Relaxed structures from a DFT study of Al on Si's site next to S on O's site in SiO2 (P3221)

They can include metastable forms, forms that only their symmetry keeps from distorting, and reference structures, such as a clean host or a free molecule. Many lattices were held, and may come from another functional. Learned potentials proposed many of the starting structures, and made any amorphous part.

A supercell with the defect (1 Al, 95 O, 1 S and 47 Si atoms, charge +1), relaxed in r2SCAN:
144
Lattice="-12.2981 4.2602 0 -2.4596 -12.7805 0 7.3788 4.2602 10.8321" pbc="T T T"
Si -10.961 -1.98 0.038
Si -6.06 -1.997 0.001
O -4.51 -10.248 0.579
O -9.487 -1.728 0.632
O -4.603 -1.734 0.64
O -7.063 2.446 0.566
O -2.226 -6.083 0.713
O -11.976 2.415 0.653
O -9.984 -6.556 0.781
O -12.555 -6.203 0.833
O -7.333 -6.083 0.862
S -1.639 -11.566 1.115
O -4.755 -6.734 1.065
O -2.148 -2.548 1.137
O -7.046 -2.535 1.169
O -11.985 -2.319 1.226
O -9.515 1.74 1.21
O -4.553 1.826 1.162
Si -3.533 -10.707 1.768
Si -11.183 -6.504 1.836
Si -8.497 -2.252 1.808
Si -3.591 -2.254 1.79
Si -10.983 1.961 1.846
Si -6.05 2.002 1.75
Si -6.135 -6.526 1.857
Si -1.163 -6.456 1.863
O -9.091 -3.63 2.406
O -6.546 0.621 2.422
O -1.601 0.671 2.377
O -11.46 -7.904 2.545
O -6.539 -7.936 2.52
O -1.498 -7.887 2.532
O -4.137 -3.615 2.455
O 0.762 -3.641 2.544
O -3.449 -9.573 2.885
O -11.04 -5.305 2.879
O -3.456 -1.116 2.937
O -6.055 3.153 2.887
O -5.997 -5.386 2.992
O -1.183 -5.318 3.014
O 1.364 -1.158 2.991
O -8.403 -1.15 2.985
Si -7.589 -8.521 3.599
Si -2.534 -8.467 3.623
Si -10.052 -4.207 3.568
Si -5.062 -4.235 3.623
Si -7.472 0.018 3.604
Si -2.542 0.053 3.557
Si -0.22 -4.218 3.697
Si -10.031 4.257 3.654
O -3.491 -7.29 4.147
O -8.54 -7.34 4.154
O -10.957 -3.046 4.21
O -8.422 1.157 4.245
O -3.487 1.206 4.173
O -5.977 -3.082 4.28
O 1.339 1.161 4.272
O -1.132 -3.062 4.373
O -9.154 -4.875 4.726
O -1.589 -0.51 4.735
O -4.123 -4.835 4.796
O -6.508 -0.574 4.764
O -9.123 3.648 4.825
O -4.274 3.637 4.815
O -1.748 -9.14 4.858
O 0.68 -4.867 4.869
Si -8.59 -6.251 5.353
Si 1.25 -6.26 5.443
Si -3.604 -6.247 5.377
Si -6.082 -1.971 5.445
Si -8.521 2.277 5.409
Si -3.65 2.269 5.383
Si -1.101 -1.865 5.46
Si 1.24 2.242 5.47
O -7.114 -6.029 5.966
O -7.043 2.641 5.953
O -2.204 2.588 6.03
O -2.172 -6.036 6.082
O -9.604 -1.742 6.1
O 0.378 -1.674 6.067
O 2.69 2.495 6.116
O -4.653 -1.791 6.21
O -4.65 -6.861 6.442
O -7.141 -2.452 6.549
O -4.637 1.677 6.524
O -7.109 6.019 6.53
O 0.266 -6.868 6.573
O 2.81 -2.515 6.597
O 0.206 1.686 6.589
O -2.095 -2.176 6.718
Si -6.095 -6.58 7.095
Si -6.11 2.011 7.108
Si -1.18 -6.589 7.232
Si 1.347 -2.255 7.234
Si -8.577 -2.243 7.244
Si -1.255 2 7.193
Si 3.751 1.983 7.223
Si -3.585 -2.341 7.269
O -6.821 0.652 7.592
O -1.973 0.636 7.737
O -4.194 4.837 7.746
O -3.811 -3.852 7.769
O 0.733 -3.629 7.816
O 3.254 0.583 7.846
O -1.759 -7.96 7.856
O -9.053 -3.657 7.855
O -5.927 -5.463 8.248
O -1.047 -5.481 8.402
O 3.792 -5.403 8.429
O 1.416 -1.184 8.446
O -5.996 3.032 8.358
O -1.137 3.025 8.433
O 3.852 3.08 8.404
O -3.722 -1.273 8.664
Si -4.943 -4.353 8.857
Si -7.592 0.103 8.913
Si 2.344 -8.56 9.03
Si -0.123 -4.308 9.006
Si -2.619 -0.013 9.041
Si 2.333 0.007 9.039
Si -5.056 4.201 8.951
Si -0.212 4.209 9.042
O -5.737 -3.007 9.176
O 3.775 -3.039 9.607
O 1.385 1.163 9.648
O 1.422 -7.424 9.707
O -1.09 -3.223 9.716
O -5.97 5.319 9.661
O -1.167 5.35 9.664
Al -5.265 -1.528 9.84
O -6.433 -0.323 9.939
O -3.57 0.958 9.895
O -1.473 -0.646 9.956
O -4.036 3.572 10.039
O 0.88 -4.882 10.132
O -4.189 -4.925 10.174
O 3.281 -0.542 10.227
O 0.745 3.637 10.212
O 5.768 3.583 10.163
Si 1.381 -6.252 10.812
Si -1.236 -2.023 10.771
Si 3.721 -1.976 10.824
Si 6.252 2.189 10.812
Si -1.178 6.477 10.825
